Relaxed point defects in Mg2MnCuNi2 (Cmcm)

Each is one defect in a periodic cell, named by the atoms that it adds and removes. Nearby atoms may have rearranged, and its site needn't be the most stable one. Unless it was free, the lattice is the bulk crystal's, which may come from another functional.

One interstitial H atom (Cu6HMg12Mn6Ni12, net moment 25.4 μB), relaxed in r2SCAN with the lattice free:
37
Lattice="0 8.5321 0.0203 0 -8.5502 -7.9202 -7.5007 12.7982 0.0305" pbc="T T T"
Mn -2.5 4.274 -7.86
Mg -2.5 -1.421 -7.38
Mg -5.001 2.839 -7.366
Mg -7.499 7.105 -7.356
Ni -1.192 -3.587 -5.921
Ni -3.7 0.675 -5.931
Ni -1.299 0.675 -5.931
Cu -2.5 2.738 -5.922
Ni -6.203 4.946 -5.92
Ni -3.807 4.945 -5.9
Cu -5.004 7.009 -5.914
Ni -6.297 9.212 -5.91
Cu -7.496 11.275 -5.903
Mg -2.5 7.064 -4.487
Mg -5.005 11.367 -4.462
Mg -7.495 15.633 -4.452
Mn -2.5 4.248 -3.952
Mn -5.007 8.509 -3.941
Mn -7.493 12.775 -3.93
Mg -2.5 1.263 -3.505
Mg -5.002 5.66 -3.405
Mg -7.498 9.926 -3.395
H -2.5 2.953 -2.458
Cu -2.5 5.777 -1.961
Ni -3.702 7.832 -1.963
Ni -1.297 7.832 -1.963
Cu -5.021 10.021 -1.962
Cu -7.478 14.287 -1.952
Ni -1.142 3.582 -1.945
Ni -6.213 12.095 -1.939
Ni -3.857 12.114 -1.924
Ni -6.287 16.361 -1.929
Mg -2.5 9.934 -0.523
Mg -5.003 14.213 -0.495
Mg -7.497 18.479 -0.485
Mn -4.994 8.534 0.02
Mn -0.005 8.534 0.02
